Relaxed structures from a DFT study of the aqueous cleavage of the Hf-O bond of Hf(OH)3-OSi(OH)3 (a cluster model of a silicate of Hf) by H3PO4; 3 further explicit waters

They can include metastable forms and fragments. Learned potentials proposed many of the starting structures.

The reactants' complex (15 H, 1 Hf, 14 O, 1 P and 1 Si atoms, singlet), relaxed in B3LYP-D4 in a continuum of water:
32
pbc="F F F"
O -2.261 1.458 -1.095
Si -1.242 0.922 -2.303
O -0.08 2.069 -2.378
O -2.016 0.874 -3.747
O -0.711 -0.555 -1.986
Hf 0.084 -1.967 -0.772
O -1.436 -3.279 -0.73
O -0.995 -0.981 0.957
O 1.687 -0.401 -0.409
O 0.819 3.431 2.253
P 0.22 2.285 1.32
O 0.067 1.071 2.2
O 1.058 2.088 0.077
O -1.199 2.88 0.915
O 1.869 -0.934 2.716
O 1.126 -2.817 1.035
O 1.223 -2.981 -1.992
H -2.934 0.846 -0.76
H 0.409 2.207 -1.528
H -2.399 1.695 -4.091
H -2.243 -3.192 -0.205
H -0.608 -0.19 1.441
H 2.411 -0.637 0.19
H 1.022 4.265 1.793
H 1.274 -0.157 2.572
H 1.892 -3.388 0.864
H 1.798 -1.144 3.66
H 1.467 0.563 -0.217
H -1.934 -0.787 0.814
H 1.414 -2.142 1.731
H -1.647 2.378 0.176
H 1.867 -3.478 -2.503

The products' complex (15 H, 1 Hf, 14 O, 1 P and 1 Si atoms, singlet), relaxed in B3LYP-D4 in a continuum of water:
32
pbc="F F F"
O -0.837 2.611 -0.489
Si 0.65 2.625 -1.211
O 1.543 1.571 -0.327
O 0.597 2.218 -2.778
O 1.232 4.138 -1.034
Hf -0.761 -1.448 1.027
O -1.94 -2.079 2.453
O 0.244 -3.133 0.543
O -2.417 -1.794 -0.396
O 0.907 -0.363 -3.15
P 0.185 -1.28 -2.201
O 1.118 -2.578 -1.989
O 0.077 -0.661 -0.758
O -1.204 -1.721 -2.632
O 0.882 -0.813 2.324
O -1.448 0.666 1.249
O 1.621 1.659 2.397
H -1.591 3.037 -0.926
H 1.183 0.649 -0.384
H 0.696 1.238 -2.988
H -2.733 -2.365 2.916
H 0.084 -4.001 0.939
H -3.015 -2.545 -0.252
H -1.749 1.053 2.085
H 0.901 -3.004 -1.117
H -2.073 -1.825 -1.364
H 1.661 -1.386 2.406
H 1.194 0.154 2.409
H -1.24 1.407 0.617
H 2.019 4.403 -1.534
H 2.515 1.795 2.747
H 1.697 1.774 1.419

An intermediate (15 H, 1 Hf, 14 O, 1 P and 1 Si atoms, singlet), relaxed in B3LYP-D4 in a continuum of water:
32
pbc="F F F"
O -4.455 -0.354 0.141
Si -2.875 -0.735 0.365
O -2.715 -1.307 1.9
O -2.588 -1.892 -0.754
O -1.889 0.534 0.157
Hf -0.182 1.379 -0.41
O -0.869 2.651 -1.766
O -0.314 3.05 1.107
O 1.907 2.216 -0.798
O 0.858 -2.118 -3.109
P 0.954 -1.659 -1.562
O 0.436 -0.184 -1.555
O 0.022 -2.533 -0.74
O 2.415 -1.735 -1.217
O -0.027 -1.931 1.866
O 3.358 0.26 0.236
O 0.905 0.506 1.357
H -4.858 0.301 0.73
H -1.793 -1.579 2.114
H -1.636 -2.177 -0.824
H -0.463 3.373 -2.264
H -1 3.731 1.007
H 2.112 3.114 -0.494
H -0.054 -2.188 -3.439
H -0.244 2.852 2.056
H 2.635 1.618 -0.47
H 0.474 -2.533 2.437
H 0.056 -2.28 0.934
H 4.285 0.154 0.493
H 3.102 -0.532 -0.323
H 0.568 -0.396 1.632
H 1.873 0.392 1.193

An intermediate (15 H, 1 Hf, 14 O, 1 P and 1 Si atoms, singlet), relaxed in B3LYP-D4 in a continuum of water:
32
pbc="F F F"
O -2.623 -3.255 1.175
Si -2.18 -1.777 0.616
O -3.326 -1.289 -0.441
O -2.113 -0.81 1.962
O -0.711 -1.734 -0.029
Hf 1.085 -0.965 -0.469
O 2.044 -2.617 -0.956
O 2.868 0.182 -1.211
O 0.171 -0.204 -2.323
O 0.633 1 0.464
P 1.195 0.64 1.874
O 2.221 1.573 2.427
O -0.009 0.562 2.903
O 1.704 -0.809 1.565
O -1.692 2.312 0.016
O -2.267 0.676 -2.001
O 3.878 2.076 0.299
H -2.874 -3.934 0.531
H -3.053 -0.58 -1.074
H -2.909 -0.704 2.504
H 2.936 -2.973 -1.049
H 3.265 0.939 -0.669
H 0.68 0.403 -2.885
H -0.779 0.144 -2.277
H -2.138 1.377 -1.298
H -0.795 0.038 2.577
H -0.836 1.869 0.245
H 3.605 -0.326 -1.582
H -2.279 2.127 0.766
H -2.728 1.099 -2.742
H 3.33 1.993 1.121
H 3.699 2.967 -0.039

An intermediate (15 H, 1 Hf, 14 O, 1 P and 1 Si atoms, singlet), relaxed in B3LYP-D4 in a continuum of water:
32
pbc="F F F"
O 0.061 -3.701 0.221
Si 0.899 -2.31 0.403
O 1.458 -2.268 1.924
O 2.037 -2.265 -0.758
O -0.081 -0.971 0.254
Hf -0.166 1.093 1.295
O 0.331 -0.104 2.878
O 1.98 1.206 0.788
O -0.227 2.803 2.195
O 0.635 1.274 -2.913
P -0.628 1.082 -2.115
O -1.131 -0.353 -1.997
O -0.482 1.673 -0.679
O -1.844 1.878 -2.81
O 2.667 0.263 -1.546
O -2.313 0.687 1.432
O -3.424 -0.509 -0.567
H -0.089 -4.04 -0.674
H 1.112 -1.488 2.453
H 2.338 -1.377 -1.082
H 0.572 0.283 3.731
H 2.314 0.885 -0.11
H -0.236 3.652 2.644
H -2.684 0.384 2.276
H -2.644 -0.526 -1.183
H -1.623 2.788 -3.068
H 1.964 0.649 -2.15
H 2.624 0.921 1.456
H -2.79 0.186 0.679
H -0.524 -0.847 -0.663
H -3.633 -1.438 -0.386
H 3.528 0.489 -1.928

An intermediate (15 H, 1 Hf, 14 O, 1 P and 1 Si atoms, singlet), relaxed in B3LYP-D4 in a continuum of water:
32
pbc="F F F"
O 3.908 -2.284 -0.261
Si 2.75 -1.166 -0.556
O 2.592 -0.961 -2.171
O 3.213 0.334 0.002
O 1.399 -1.652 0.161
Hf -0.542 -1.374 0.638
O -1.138 -3.188 0.943
O -0.337 -0.724 2.548
O -2.624 -0.554 0.533
O 1.646 2.375 -0.89
P 0.248 1.711 -1.253
O 0.409 0.676 -2.339
O -0.126 0.858 0.082
O -0.759 2.796 -1.436
O -3.114 1.863 -0.358
O -0.383 1.946 2.365
O -0.935 -1.452 -1.601
H 4.805 -2.128 -0.593
H 1.842 -0.363 -2.413
H 3.304 0.45 0.961
H -1.436 -4.095 1.044
H -0.637 -1.243 3.308
H -2.808 0.375 0.176
H 2.321 1.71 -0.584
H -0.245 1.432 0.932
H -3.183 -0.673 1.317
H -2.313 2.255 -0.79
H -3.808 1.883 -1.034
H -0.43 1.012 2.703
H -1.262 2.327 2.52
H -1.863 -1.463 -1.887
H -0.494 -0.681 -2.067
